Relaxed structures from a DFT study of these cases:
- a C dangling bond (backed by three Si) with added F near the interface of SiO2 on 4H-SiC(11-20)
- a C dangling bond (backed by three Si) near the interface of SiO2 on 4H-SiC(11-20)

They can include metastable forms and reference structures, such as a clean host or a free molecule. Learned potentials proposed many of the starting structures, and made any amorphous part.

A periodic cell (C80FH3O57Si106), relaxed in r2SCAN:
247
Lattice="10.6618 0 0 0 10.0772 0 0.455 0.5969 26.1351" pbc="T T T"
C 8.105 2.121 0.519
Si 2.806 0.163 0.617
C 2.825 2.085 0.584
C 6.42 9.526 0.61
Si 8.121 0.218 0.708
Si 4.574 5.195 0.714
C 4.553 7.084 0.655
C 10.052 7.228 0.737
Si 6.345 7.631 0.657
Si 1.021 2.641 0.766
Si 6.332 2.731 0.764
C 0.935 4.537 0.774
C 6.339 4.603 0.81
Si 9.923 5.359 0.779
C 1.087 9.52 0.752
Si 1.176 7.676 0.884
Si 9.023 2.736 2.133
Si 0.128 0.178 2.22
Si 5.45 0.157 2.158
Si 3.7 2.675 2.182
C 3.687 4.559 2.236
C 7.272 7.115 2.217
Si 3.721 7.719 2.246
Si 9.048 7.778 2.229
C 3.677 9.623 2.192
C 9.016 9.665 2.225
C 5.464 2.045 2.254
C 0.121 2.062 2.259
C 9.029 4.627 2.264
Si 1.914 5.169 2.284
Si 7.251 5.231 2.303
C 1.984 7.04 2.368
Si 2.804 0.174 3.745
C 2.797 2.066 3.738
C 8.136 2.095 3.718
C 6.359 9.623 3.722
Si 8.13 0.202 3.756
Si 1.015 2.687 3.792
Si 6.354 2.689 3.78
C 1.02 4.568 3.815
C 6.352 4.579 3.809
Si 4.58 5.206 3.778
Si 9.913 5.22 3.802
C 4.614 7.106 3.772
C 9.917 7.122 3.78
Si 1.038 7.726 3.82
Si 6.382 7.739 3.761
C 1.03 9.616 3.761
Si 0.137 0.174 5.306
Si 5.468 0.173 5.283
C 0.132 2.065 5.324
C 5.467 2.066 5.314
Si 3.688 2.689 5.29
Si 9.02 2.7 5.29
C 3.691 4.58 5.315
C 9.022 4.587 5.328
Si 1.916 5.209 5.336
Si 7.245 5.214 5.333
C 1.925 7.105 5.345
C 7.256 7.111 5.308
Si 3.703 7.73 5.306
Si 9.027 7.74 5.313
C 3.692 9.619 5.29
C 9.017 9.631 5.299
Si 2.803 0.173 6.835
Si 8.132 0.179 6.841
C 2.799 2.068 6.833
C 8.13 2.073 6.837
C 4.589 7.106 6.84
Si 6.363 7.733 6.842
C 1.024 9.622 6.848
C 6.355 9.622 6.832
Si 1.021 2.692 6.862
Si 6.353 2.692 6.855
C 1.027 4.581 6.87
C 6.357 4.582 6.865
Si 4.582 5.211 6.852
Si 9.914 5.215 6.86
C 9.917 7.112 6.851
Si 1.033 7.733 6.867
C 5.463 2.069 8.396
C 10.792 2.071 8.406
Si 3.685 2.691 8.376
Si 9.017 2.696 8.386
C 3.694 4.579 8.39
C 9.025 4.584 8.392
Si 1.919 5.212 8.403
Si 7.25 5.214 8.397
C 1.923 7.109 8.398
C 7.254 7.109 8.381
Si 3.7 7.73 8.375
Si 9.029 7.735 8.386
C 3.689 9.618 8.376
C 9.018 9.624 8.384
Si 5.465 10.251 8.379
Si 10.796 10.255 8.39
C 2.791 2.064 9.907
C 8.123 2.07 9.929
Si 6.347 2.693 9.942
C 1.033 4.582 9.944
C 6.365 4.582 9.937
Si 4.589 5.208 9.928
Si 9.92 5.214 9.923
C 4.596 7.102 9.9
C 9.926 7.11 9.919
Si 1.037 7.735 9.931
Si 6.37 7.733 9.917
C 1.017 9.627 9.932
C 6.351 9.623 9.924
Si 2.797 10.248 9.917
Si 8.127 10.253 9.923
Si 1.017 2.695 9.953
Si 3.67 2.685 11.441
C 7.284 7.111 11.448
Si 3.712 7.717 11.43
C 5.448 2.073 11.489
C 10.775 2.085 11.517
Si 9.005 2.696 11.47
C 3.702 4.567 11.464
C 9.038 4.583 11.457
Si 1.936 5.213 11.479
Si 7.261 5.212 11.47
C 1.937 7.108 11.459
Si 9.053 7.739 11.458
C 3.687 9.608 11.455
C 9.013 9.627 11.467
Si 5.449 10.258 11.464
Si 10.788 10.265 11.475
C 2.735 2.039 12.921
C 4.655 7.041 12.901
C 8.085 2.058 13.01
C 6.384 4.579 13.027
Si 4.603 5.164 13.01
Si 9.958 5.234 12.968
C 9.964 7.114 12.989
Si 1.082 7.746 13.01
Si 6.389 7.745 12.964
C 1.013 9.623 12.998
C 6.308 9.637 13.006
Si 2.773 10.237 12.986
Si 8.079 10.243 12.993
Si 1.017 2.73 13.072
Si 6.329 2.695 13.052
C 1.087 4.625 13.051
Si 3.565 2.6 14.448
Si 3.858 7.678 14.401
Si 8.967 2.755 14.461
C 9.049 4.633 14.479
Si 7.291 5.309 14.509
C 2.074 7.207 14.532
C 7.266 7.173 14.518
Si 9.038 7.668 14.519
C 3.712 9.52 14.474
C 9.037 9.534 14.455
Si 10.748 10.227 14.505
C 5.351 2.042 14.578
C 10.707 2.042 14.609
C 3.728 4.502 14.594
Si 2 5.328 14.601
Si 5.432 10.224 14.597
H 2.856 2.088 15.637
O 4.752 7.227 15.729
F 8.534 9.955 15.735
O 0.977 5.05 15.832
O 3.066 9.47 15.809
O 5.453 2.695 15.893
O 6.44 5.002 15.868
Si 10.034 5.321 15.926
O 9.727 6.932 15.853
O 6.09 9.449 15.875
O 0.578 9.477 15.866
O 0.316 2.435 16.016
O 8.413 2.454 15.982
Si 4.987 4.291 16.001
Si 6.277 7.819 15.992
Si 1.788 8.403 15.966
Si 9.663 2.835 16.963
O 9.624 4.458 17.245
O 1.658 7.599 17.349
O 4.356 4.623 17.438
O 6.922 7.47 17.443
O 9.65 2.084 18.356
Si 7.163 8.118 18.923
Si 4.555 4.274 18.996
Si 1.735 7.785 18.951
O 8.612 8.856 18.978
O 3.316 8.025 19.213
O 5.862 9.062 19.153
O 3.999 2.805 19.285
O 6.123 4.31 19.363
O 0.637 8.912 19.355
O 3.7 10.423 19.621
O 1.404 6.464 19.837
Si 9.304 2.107 19.929
O 3.753 5.311 19.913
Si 4.409 9.019 19.854
Si 9.838 9.199 20
Si 3.297 1.739 20.244
O 1.706 1.993 20.247
O 7.753 2.434 20.19
O 7.188 7.079 20.155
O 9.691 0.653 20.466
Si 6.87 3.691 20.661
O 10.161 3.2 20.75
Si 2.466 5.698 20.803
Si 0.988 2.974 21.313
O 7.74 4.86 21.339
O 1.744 4.396 21.411
O 9.732 8.392 21.389
O 4.598 8.642 21.414
Si 7.175 6.345 21.596
O 3.714 1.777 21.802
O 5.791 3.256 21.76
O 3.016 6.611 22.029
O 5.657 6.349 22.174
Si 4.411 7.363 22.387
Si 4.995 2.204 22.669
O 8.111 6.998 22.742
O 1.016 2.291 22.793
Si 8.992 8.348 22.817
O 5.905 0.923 22.979
O 7.998 9.579 23.128
Si 7.196 0.662 23.916
O 8.081 2.028 23.925
O 4.416 7.894 23.91
O 4.533 2.89 24.044
O 10.045 3.775 24.047
O 10.137 8.277 23.967
Si 0.861 3.131 24.164
O 2.226 4.021 24.341
O 7.594 4.564 24.432
Si 8.647 3.305 24.742
Si 3.64 3.668 25.123
Si 3.966 8.354 25.378
Si 10.307 8.982 25.403
O 6.479 10.473 25.376
O 4.322 5.097 25.528
Si 7.771 5.799 25.5
O 7.452 7.423 25.462
O 0.974 9.957 25.524
O 3.875 9.994 25.479
O 9.155 10.118 25.524
O 0.761 2.453 25.637
H 6.017 2.886 25.737
O 9.38 5.656 25.677
O 2.477 7.746 25.702
H 1.916 5.531 26.039

A periodic cell (C80FH3O57Si106), relaxed in HSE06:
247
Lattice="10.6618 0 0 0 10.0772 0 0.455 0.5969 26.1351" pbc="T T T"
C 8.106 2.115 0.543
Si 2.802 0.152 0.633
C 2.828 2.075 0.597
C 6.418 9.52 0.62
Si 8.119 0.21 0.73
Si 4.575 5.188 0.736
C 4.552 7.076 0.667
Si 6.345 7.621 0.674
Si 1.026 2.635 0.779
Si 6.333 2.726 0.784
C 0.937 4.531 0.794
C 6.339 4.596 0.837
Si 9.925 5.353 0.804
C 10.052 7.221 0.752
C 1.08 9.513 0.759
Si 1.176 7.67 0.902
Si 9.023 2.728 2.149
Si 5.451 0.147 2.168
Si 0.129 0.171 2.232
Si 3.7 2.666 2.194
C 7.274 7.108 2.231
Si 9.05 7.772 2.243
C 3.677 9.615 2.203
C 9.017 9.658 2.241
C 5.463 2.035 2.268
C 0.122 2.055 2.27
C 3.687 4.55 2.252
C 9.03 4.62 2.283
Si 1.915 5.161 2.299
Si 7.254 5.225 2.323
Si 3.722 7.712 2.256
C 1.988 7.031 2.382
C 2.796 2.058 3.746
C 8.136 2.088 3.728
C 6.36 9.616 3.73
Si 2.804 0.167 3.753
Si 8.13 0.195 3.767
Si 1.015 2.679 3.8
Si 6.354 2.681 3.79
C 1.02 4.561 3.826
C 6.352 4.572 3.823
Si 4.582 5.199 3.789
Si 9.915 5.213 3.815
C 4.617 7.099 3.779
C 9.92 7.115 3.79
Si 1.04 7.719 3.83
Si 6.383 7.732 3.771
C 1.031 9.609 3.769
Si 0.137 0.168 5.311
Si 5.468 0.167 5.287
C 0.13 2.058 5.33
C 5.466 2.059 5.32
Si 3.688 2.683 5.295
Si 9.02 2.693 5.296
C 3.692 4.573 5.322
C 9.023 4.58 5.337
Si 1.919 5.203 5.343
Si 7.247 5.208 5.341
C 7.259 7.104 5.314
Si 3.705 7.724 5.31
Si 9.029 7.734 5.319
C 3.693 9.613 5.294
C 9.017 9.625 5.305
C 1.928 7.098 5.351
Si 2.803 0.168 6.836
Si 8.131 0.174 6.843
C 2.798 2.062 6.834
C 8.129 2.067 6.84
C 4.592 7.101 6.841
Si 6.365 7.728 6.844
C 1.025 9.616 6.849
C 6.356 9.617 6.833
Si 1.021 2.687 6.864
Si 6.352 2.687 6.857
C 1.027 4.575 6.873
C 6.358 4.576 6.869
Si 4.584 5.206 6.855
Si 9.916 5.21 6.863
C 9.921 7.107 6.853
Si 1.035 7.728 6.869
C 5.462 2.064 8.394
C 10.791 2.066 8.405
Si 3.685 2.686 8.373
Si 9.016 2.691 8.385
C 3.695 4.575 8.389
C 9.026 4.579 8.391
Si 1.921 5.208 8.402
Si 7.252 5.21 8.396
C 1.927 7.104 8.396
C 7.257 7.105 8.379
Si 3.702 7.725 8.372
Si 9.031 7.731 8.384
C 3.69 9.614 8.373
C 9.019 9.62 8.382
Si 5.465 10.247 8.376
Si 10.795 10.25 8.387
C 2.79 2.059 9.899
C 8.122 2.066 9.924
Si 1.016 2.691 9.947
Si 6.347 2.689 9.936
C 1.034 4.578 9.939
C 6.366 4.578 9.932
Si 4.591 5.205 9.922
Si 9.922 5.21 9.918
C 4.6 7.098 9.893
C 9.929 7.106 9.913
Si 1.039 7.731 9.926
Si 6.372 7.729 9.911
C 1.018 9.623 9.925
C 6.352 9.619 9.916
Si 2.797 10.245 9.91
Si 8.126 10.25 9.917
Si 3.67 2.682 11.429
C 9.039 4.58 11.448
C 1.94 7.105 11.45
C 7.287 7.108 11.439
Si 3.714 7.715 11.419
Si 9.056 7.737 11.447
C 3.688 9.605 11.444
C 5.447 2.07 11.478
C 10.773 2.083 11.508
Si 9.004 2.693 11.461
C 3.703 4.564 11.454
Si 1.938 5.211 11.469
Si 7.263 5.21 11.461
C 9.013 9.624 11.457
Si 5.449 10.256 11.452
Si 10.787 10.263 11.462
C 2.732 2.037 12.904
C 4.659 7.038 12.886
C 8.085 2.056 12.998
Si 6.328 2.692 13.037
C 1.088 4.624 13.038
C 6.386 4.576 13.014
Si 4.605 5.162 12.997
Si 9.96 5.234 12.953
C 9.968 7.113 12.975
Si 1.085 7.745 12.997
Si 6.391 7.745 12.951
C 1.013 9.621 12.982
C 6.308 9.636 12.99
Si 2.773 10.235 12.971
Si 8.08 10.241 12.979
Si 1.015 2.728 13.058
Si 3.568 2.601 14.425
Si 8.973 2.756 14.445
Si 3.862 7.681 14.382
C 9.033 9.537 14.447
C 9.05 4.635 14.462
Si 7.291 5.311 14.493
C 2.079 7.209 14.516
C 7.267 7.174 14.504
Si 9.04 7.668 14.498
C 3.706 9.523 14.462
Si 10.747 10.228 14.482
C 5.352 2.046 14.559
C 10.712 2.046 14.597
C 3.73 4.502 14.575
Si 2.003 5.331 14.581
Si 5.427 10.225 14.573
H 2.867 2.093 15.621
O 4.753 7.236 15.709
F 8.535 9.954 15.707
O 6.436 5.006 15.847
O 0.98 5.059 15.809
O 9.729 6.933 15.829
O 0.582 9.479 15.839
O 3.066 9.475 15.777
O 6.089 9.453 15.849
O 5.462 2.694 15.855
Si 10.039 5.326 15.9
Si 1.792 8.41 15.947
O 0.323 2.446 15.98
O 8.431 2.458 15.969
Si 4.991 4.284 15.98
Si 6.275 7.827 15.974
Si 9.682 2.848 16.94
O 9.636 4.468 17.219
O 1.666 7.626 17.34
O 4.364 4.6 17.419
O 6.912 7.493 17.43
O 9.683 2.114 18.339
Si 1.717 7.802 18.942
Si 7.145 8.127 18.915
Si 4.544 4.277 18.983
O 8.589 8.866 18.986
O 3.289 8.048 19.23
O 5.84 9.058 19.155
O 3.998 2.812 19.288
O 0.608 8.915 19.34
O 6.102 4.33 19.374
O 3.7 10.439 19.631
O 1.386 6.48 19.824
Si 9.313 2.132 19.905
O 3.721 5.319 19.873
Si 4.393 9.031 19.864
Si 9.82 9.216 19.996
O 7.765 2.476 20.147
O 7.175 7.082 20.14
Si 3.303 1.753 20.256
O 1.715 2.008 20.269
O 9.677 0.674 20.436
O 10.166 3.209 20.747
Si 6.871 3.708 20.654
Si 2.453 5.715 20.782
Si 0.989 2.995 21.32
O 7.73 4.881 21.334
O 1.735 4.42 21.405
O 9.73 8.437 21.4
O 4.581 8.659 21.423
Si 7.167 6.366 21.587
O 3.734 1.792 21.809
O 5.821 3.246 21.766
O 3.015 6.619 22.007
O 5.653 6.377 22.169
Si 4.399 7.376 22.387
Si 5.01 2.216 22.681
O 8.107 7.024 22.722
O 1.018 2.323 22.802
Si 8.991 8.368 22.824
O 5.911 0.937 23.014
O 7.997 9.59 23.154
Si 7.2 0.67 23.947
O 4.388 7.888 23.915
O 8.089 2.028 23.963
O 4.535 2.909 24.048
O 10.13 8.284 23.979
O 10.047 3.774 24.079
Si 0.864 3.14 24.183
O 2.228 4.026 24.369
O 7.6 4.558 24.466
Si 8.653 3.305 24.777
Si 3.644 3.666 25.14
Si 3.958 8.345 25.39
Si 10.304 8.976 25.42
O 6.487 10.473 25.405
Si 7.774 5.788 25.533
O 7.452 7.407 25.486
O 3.873 9.981 25.499
O 9.152 10.109 25.549
O 0.771 2.451 25.649
O 4.325 5.089 25.554
O 0.968 9.95 25.553
O 9.381 5.643 25.707
O 2.473 7.741 25.722
H 6.018 2.889 25.752
H 1.916 5.527 26.058

A periodic cell (C80FH4O57Si106, charge +1), relaxed in r2SCAN:
248
Lattice="10.6618 0 0 0 10.0772 0 0.455 0.5969 26.1351" pbc="T T T"
C 8.127 2.101 0.502
Si 2.829 0.143 0.568
C 2.845 2.064 0.562
C 4.578 7.063 0.625
Si 6.37 7.61 0.629
C 6.446 9.506 0.581
Si 8.146 0.2 0.682
Si 1.042 2.621 0.748
Si 6.355 2.711 0.74
Si 4.595 5.174 0.685
C 10.075 7.207 0.719
C 1.112 9.5 0.728
C 0.956 4.517 0.761
C 6.36 4.583 0.79
Si 9.945 5.339 0.76
Si 1.2 7.655 0.86
Si 5.478 0.136 2.117
Si 9.045 2.717 2.112
C 3.705 9.6 2.13
Si 0.15 0.159 2.195
C 0.143 2.043 2.246
C 5.486 2.023 2.235
Si 3.721 2.654 2.153
C 3.707 4.536 2.211
C 9.051 4.607 2.25
C 7.298 7.092 2.192
Si 3.747 7.695 2.204
Si 9.074 7.758 2.206
C 9.042 9.645 2.203
Si 1.935 5.149 2.265
Si 7.273 5.209 2.279
C 2.009 7.021 2.349
Si 2.829 0.149 3.658
Si 8.164 0.183 3.729
C 2.816 2.039 3.714
C 8.16 2.076 3.706
Si 4.601 5.175 3.747
C 4.642 7.073 3.728
Si 6.411 7.713 3.728
C 1.056 9.597 3.742
C 6.396 9.598 3.684
Si 1.034 2.668 3.774
Si 6.377 2.667 3.755
C 1.04 4.55 3.803
C 6.373 4.555 3.792
Si 9.933 5.201 3.785
C 9.943 7.103 3.765
Si 1.062 7.707 3.798
Si 5.507 0.153 5.223
Si 3.73 7.686 5.244
C 3.734 9.582 5.163
Si 0.166 0.162 5.292
C 5.486 2.042 5.297
C 0.152 2.052 5.319
Si 3.706 2.661 5.262
Si 9.038 2.686 5.277
C 3.7 4.54 5.289
C 9.043 4.572 5.321
Si 1.929 5.189 5.323
Si 7.267 5.19 5.312
C 1.945 7.09 5.337
C 7.29 7.086 5.281
Si 9.057 7.723 5.294
C 9.056 9.615 5.281
Si 2.832 0.154 6.641
Si 8.177 0.168 6.813
C 2.814 2.034 6.828
C 8.146 2.059 6.834
Si 6.368 2.672 6.837
Si 4.604 5.14 6.815
C 4.644 7.008 6.752
Si 6.4 7.698 6.803
C 6.412 9.595 6.772
Si 1.029 2.683 6.86
C 1.038 4.575 6.872
C 6.379 4.55 6.856
Si 9.92 5.21 6.857
C 9.931 7.111 6.855
Si 1.049 7.728 6.86
C 1.059 9.619 6.869
C 3.967 9.43 7.912
Si 3.77 7.582 8.26
Si 5.587 10.257 8.32
Si 10.794 0.203 8.428
C 5.462 2.056 8.396
C 10.795 2.092 8.422
Si 3.675 2.659 8.389
Si 9.01 2.704 8.389
C 3.689 4.562 8.393
C 9.022 4.592 8.397
Si 1.911 5.218 8.409
Si 7.245 5.212 8.394
C 1.94 7.136 8.408
C 7.249 7.113 8.378
Si 9.029 7.743 8.387
C 9.017 9.634 8.394
F 2.978 9.694 9.043
C 8.109 2.09 9.94
C 6.347 4.598 9.941
Si 4.572 5.221 9.939
Si 9.893 5.244 9.937
C 4.572 7.135 9.895
C 9.906 7.138 9.938
Si 6.356 7.744 9.916
C 6.311 9.638 9.932
Si 8.104 10.272 9.942
C 2.747 2.134 9.986
Si 6.332 2.709 9.952
Si 0.962 2.757 9.985
C 1.009 4.627 9.962
Si 1.016 7.766 9.969
C 0.867 9.675 10.079
Si 2.504 0.378 10.415
C 5.42 2.112 11.503
Si 8.966 2.734 11.495
Si 3.656 2.759 11.504
C 3.678 4.622 11.492
C 9.009 4.619 11.475
Si 7.23 5.239 11.483
Si 1.904 5.254 11.509
C 1.901 7.148 11.494
C 7.247 7.135 11.457
Si 3.668 7.75 11.451
Si 9.017 7.764 11.486
C 8.916 9.65 11.517
Si 5.404 10.303 11.494
C 10.733 2.126 11.558
C 3.63 9.654 11.602
Si 10.651 10.301 11.586
C 4.615 7.089 12.925
C 2.704 2.083 12.97
C 8.051 2.087 13.029
C 6.351 4.612 13.041
Si 4.575 5.212 13.043
Si 9.921 5.271 13
C 9.922 7.155 13.029
Si 6.352 7.779 12.978
C 6.251 9.67 13.03
Si 8.022 10.266 13.05
Si 6.303 2.731 13.075
Si 0.981 2.773 13.114
C 1.055 4.666 13.078
Si 1.038 7.786 13.056
C 0.946 9.666 13.083
Si 2.718 10.28 13.15
Si 3.825 7.719 14.442
Si 3.543 2.646 14.498
Si 8.941 2.773 14.482
C 9.01 4.65 14.505
Si 7.262 5.339 14.522
C 7.232 7.196 14.517
C 8.943 9.597 14.524
C 5.328 2.079 14.602
C 10.687 2.077 14.635
C 3.7 4.547 14.624
Si 1.963 5.369 14.637
C 2.042 7.247 14.568
Si 8.988 7.739 14.562
C 3.677 9.561 14.603
Si 5.411 10.259 14.642
Si 10.651 10.256 14.591
H 8.446 9.956 15.433
H 2.84 2.126 15.686
O 4.739 7.278 15.756
O 5.434 2.736 15.914
O 6.415 5.041 15.884
O 0.928 5.085 15.855
O 9.674 6.96 15.879
O 0.54 9.499 15.925
O 3.049 9.467 15.931
O 6.178 9.49 15.875
O 8.411 2.382 15.998
O 0.3 2.474 16.037
Si 4.964 4.333 16.032
Si 9.984 5.349 15.954
Si 6.274 7.84 16.004
Si 1.746 8.418 16.029
Si 9.642 2.841 16.989
O 9.561 4.463 17.254
O 6.937 7.487 17.439
O 1.607 7.569 17.379
O 4.329 4.655 17.463
O 9.65 2.08 18.372
Si 7.165 8.126 18.93
Si 4.541 4.259 19.012
Si 1.724 7.765 18.98
O 8.612 8.872 18.968
O 5.85 9.056 19.143
O 3.314 7.988 19.202
O 4.021 2.768 19.253
O 6.112 4.311 19.36
O 0.642 8.912 19.37
O 3.66 10.392 19.604
Si 4.394 9.001 19.844
Si 9.296 2.094 19.948
O 3.721 5.261 19.947
O 1.387 6.452 19.87
Si 9.838 9.193 20.006
Si 3.294 1.723 20.222
O 1.709 2.014 20.229
O 7.741 2.42 20.18
O 7.204 7.081 20.151
O 9.688 0.641 20.482
Si 6.866 3.683 20.652
O 10.15 3.183 20.772
Si 2.445 5.678 20.836
Si 0.984 2.958 21.321
O 7.751 4.847 21.317
O 9.724 8.36 21.375
O 4.592 8.625 21.401
O 1.711 4.391 21.456
Si 7.183 6.329 21.584
O 3.724 1.756 21.777
O 5.79 3.253 21.755
O 3.014 6.598 22.045
O 5.659 6.326 22.142
Si 4.419 7.343 22.37
Si 5.002 2.183 22.647
O 8.111 6.971 22.742
O 1.031 2.249 22.789
Si 8.997 8.319 22.808
O 5.92 0.905 22.95
O 8.01 9.554 23.116
Si 7.207 0.643 23.89
O 8.097 2.005 23.907
O 4.453 7.867 23.893
O 4.542 2.852 24.032
O 10.066 3.752 24.032
O 10.151 8.247 23.95
Si 0.878 3.101 24.152
O 2.238 3.998 24.331
O 7.613 4.541 24.414
Si 8.665 3.283 24.718
Si 3.656 3.647 25.1
Si 3.988 8.334 25.348
O 7.479 7.402 25.442
Si 10.328 8.959 25.38
O 3.888 9.974 25.43
O 6.496 10.452 25.354
O 4.342 5.074 25.505
Si 7.794 5.778 25.475
O 0.997 9.931 25.503
O 9.182 10.099 25.503
O 0.775 2.428 25.629
H 6.036 2.861 25.717
O 9.402 5.632 25.662
O 2.503 7.721 25.685
H 1.938 5.51 26.025

A periodic cell (C80FH4O57Si106, charge +1), relaxed in r2SCAN:
248
Lattice="10.6618 0 0 0 10.0772 0 0.455 0.5969 26.1351" pbc="T T T"
C 8.104 2.119 0.511
Si 2.804 0.164 0.607
C 2.824 2.084 0.573
Si 6.343 7.631 0.649
C 6.42 9.526 0.604
Si 8.12 0.219 0.699
Si 4.572 5.195 0.697
C 4.553 7.085 0.652
C 10.05 7.227 0.733
C 1.087 9.519 0.747
Si 1.02 2.639 0.751
Si 6.332 2.731 0.75
C 0.932 4.536 0.765
C 6.337 4.603 0.799
Si 9.921 5.359 0.766
Si 1.175 7.675 0.876
Si 5.451 0.158 2.148
Si 9.02 2.735 2.117
Si 0.125 0.177 2.211
C 5.462 2.046 2.246
C 0.119 2.061 2.249
Si 3.698 2.675 2.162
C 3.685 4.56 2.222
C 7.269 7.116 2.214
Si 3.718 7.721 2.236
Si 9.046 7.777 2.22
C 3.677 9.623 2.188
C 9.014 9.664 2.222
C 9.027 4.626 2.254
Si 1.911 5.168 2.269
Si 7.25 5.232 2.287
C 1.983 7.038 2.364
Si 2.803 0.17 3.731
Si 8.13 0.202 3.746
C 2.793 2.061 3.723
C 8.132 2.095 3.71
Si 4.58 5.218 3.749
C 6.358 9.626 3.721
Si 1.009 2.681 3.776
Si 6.352 2.691 3.764
C 1.016 4.564 3.805
C 6.348 4.583 3.798
Si 9.91 5.217 3.788
C 4.608 7.118 3.772
C 9.915 7.118 3.777
Si 1.035 7.722 3.811
Si 6.379 7.743 3.754
C 1.031 9.611 3.758
Si 3.686 2.711 5.247
Si 0.136 0.162 5.299
Si 5.47 0.18 5.275
C 0.122 2.05 5.31
C 5.462 2.072 5.309
Si 9.014 2.694 5.276
C 3.686 4.578 5.277
C 9.017 4.584 5.318
Si 1.906 5.202 5.322
Si 7.249 5.217 5.312
C 1.921 7.099 5.346
C 7.251 7.114 5.307
Si 3.692 7.726 5.309
Si 9.024 7.738 5.305
C 3.691 9.63 5.309
C 9.018 9.625 5.295
Si 8.143 0.17 6.834
Si 2.772 0.332 6.76
C 8.133 2.062 6.834
C 2.779 2.18 6.799
Si 0.984 2.701 6.837
Si 6.368 2.695 6.836
C 0.988 4.558 6.843
Si 4.62 5.148 6.776
C 4.611 7.021 6.803
C 9.91 7.117 6.849
Si 6.364 7.722 6.847
C 6.35 9.619 6.833
C 6.379 4.566 6.853
Si 9.891 5.219 6.85
Si 1.034 7.71 6.868
C 1.053 9.625 6.862
Si 5.551 0.254 8.378
C 5.473 2.13 8.395
C 10.794 2.073 8.408
Si 3.676 2.744 8.376
Si 9.013 2.69 8.386
C 3.688 4.646 8.393
C 9.019 4.582 8.394
Si 1.813 5.111 8.408
Si 7.248 5.207 8.398
C 1.83 6.941 8.402
Si 3.682 7.041 8.377
C 7.251 7.103 8.382
Si 9.03 7.734 8.389
F 3.322 8.686 8.361
C 9.023 9.621 8.382
C 3.702 10.125 8.379
Si 10.801 10.258 8.392
C 8.126 2.061 9.931
C 2.772 2.175 9.942
Si 9.897 5.218 9.939
C 4.615 7.021 9.943
C 9.918 7.115 9.931
Si 1.037 7.712 9.938
Si 6.37 7.722 9.914
C 1.044 9.63 9.924
C 6.344 9.62 9.919
Si 8.138 10.244 9.927
Si 2.765 0.326 9.996
Si 0.98 2.704 9.981
Si 6.362 2.696 9.959
C 0.994 4.56 9.978
C 6.383 4.567 9.951
Si 4.622 5.149 10.007
C 7.276 7.113 11.45
Si 3.695 7.715 11.434
C 3.679 9.62 11.443
C 5.443 2.078 11.491
C 10.767 2.071 11.532
Si 3.669 2.707 11.485
Si 9 2.691 11.482
C 3.694 4.567 11.507
C 9.031 4.582 11.473
Si 1.922 5.21 11.5
Si 7.262 5.215 11.492
C 1.927 7.104 11.469
Si 9.049 7.739 11.475
C 9.01 9.622 11.464
Si 5.447 10.264 11.469
Si 10.784 10.252 11.489
C 2.735 2.036 12.941
C 4.645 7.054 12.91
C 8.082 2.053 13.009
C 6.376 4.58 13.038
Si 4.598 5.176 13.044
Si 9.948 5.234 12.993
C 9.952 7.117 13.016
Si 1.071 7.745 13.031
Si 6.383 7.748 12.969
C 1 9.621 13.022
C 6.305 9.638 12.997
Si 2.765 10.235 13.011
Si 8.085 10.234 13.004
Si 1.015 2.726 13.088
Si 6.33 2.696 13.06
C 1.079 4.624 13.069
Si 3.855 7.688 14.418
Si 3.567 2.6 14.472
Si 8.971 2.736 14.463
C 9.035 4.615 14.497
Si 7.287 5.307 14.521
C 2.073 7.211 14.546
C 7.259 7.166 14.513
Si 9.019 7.706 14.548
C 3.721 9.527 14.496
C 8.986 9.562 14.481
Si 10.695 10.221 14.532
C 5.355 2.046 14.585
C 10.716 2.039 14.607
C 3.723 4.506 14.616
Si 1.991 5.332 14.627
Si 5.449 10.228 14.601
H 8.495 9.941 15.386
H 2.863 2.086 15.661
O 4.758 7.265 15.747
O 0.956 5.057 15.848
O 3.055 9.486 15.817
O 6.201 9.468 15.849
O 5.467 2.698 15.898
O 6.434 5.012 15.88
Si 10.011 5.315 15.943
O 9.699 6.927 15.868
O 0.557 9.466 15.88
O 8.441 2.341 15.977
O 0.329 2.433 16.012
Si 4.986 4.291 16.023
Si 6.295 7.821 15.995
Si 1.781 8.409 15.984
Si 9.671 2.801 16.967
O 9.59 4.423 17.238
O 6.943 7.479 17.441
O 1.659 7.597 17.359
O 4.349 4.623 17.451
O 9.666 2.051 18.358
Si 7.168 8.119 18.932
Si 4.553 4.266 19.009
Si 1.735 7.779 18.964
O 8.614 8.864 18.976
O 5.858 9.054 19.146
O 3.318 8.008 19.22
O 4.017 2.786 19.279
O 6.123 4.316 19.364
O 0.638 8.909 19.36
O 3.689 10.409 19.619
O 1.398 6.458 19.845
Si 9.307 2.096 19.933
O 3.742 5.291 19.927
Si 4.407 9.011 19.857
Si 9.84 9.195 20.008
Si 3.298 1.731 20.238
O 1.71 2.002 20.236
O 7.755 2.431 20.169
O 7.196 7.078 20.16
O 9.691 0.645 20.482
O 10.16 3.196 20.745
Si 6.875 3.686 20.655
Si 2.458 5.692 20.816
Si 0.987 2.97 21.31
O 7.746 4.852 21.337
O 1.732 4.397 21.43
O 9.725 8.375 21.387
O 4.606 8.637 21.415
Si 7.177 6.335 21.599
O 3.712 1.771 21.797
O 5.798 3.244 21.754
O 3.015 6.61 22.035
O 5.657 6.339 22.171
Si 4.415 7.357 22.385
Si 4.996 2.196 22.66
O 1.013 2.278 22.787
O 8.109 6.986 22.751
Si 8.99 8.337 22.816
O 5.9 0.912 22.975
O 7.997 9.568 23.13
Si 7.193 0.655 23.908
O 8.078 2.02 23.919
O 4.424 7.888 23.909
O 4.536 2.885 24.037
O 10.044 3.771 24.04
O 10.138 8.27 23.964
Si 0.859 3.123 24.153
O 2.222 4.016 24.336
O 7.591 4.559 24.425
Si 8.645 3.301 24.726
Si 3.639 3.666 25.106
Si 3.966 8.353 25.369
Si 10.307 8.98 25.394
O 6.478 10.473 25.374
O 4.318 5.096 25.517
Si 7.77 5.799 25.484
O 7.452 7.424 25.459
O 0.977 9.952 25.521
O 3.876 9.992 25.476
O 9.158 10.116 25.521
O 0.758 2.447 25.63
H 6.012 2.881 25.729
O 9.379 5.656 25.667
O 2.479 7.742 25.701
H 1.914 5.529 26.029
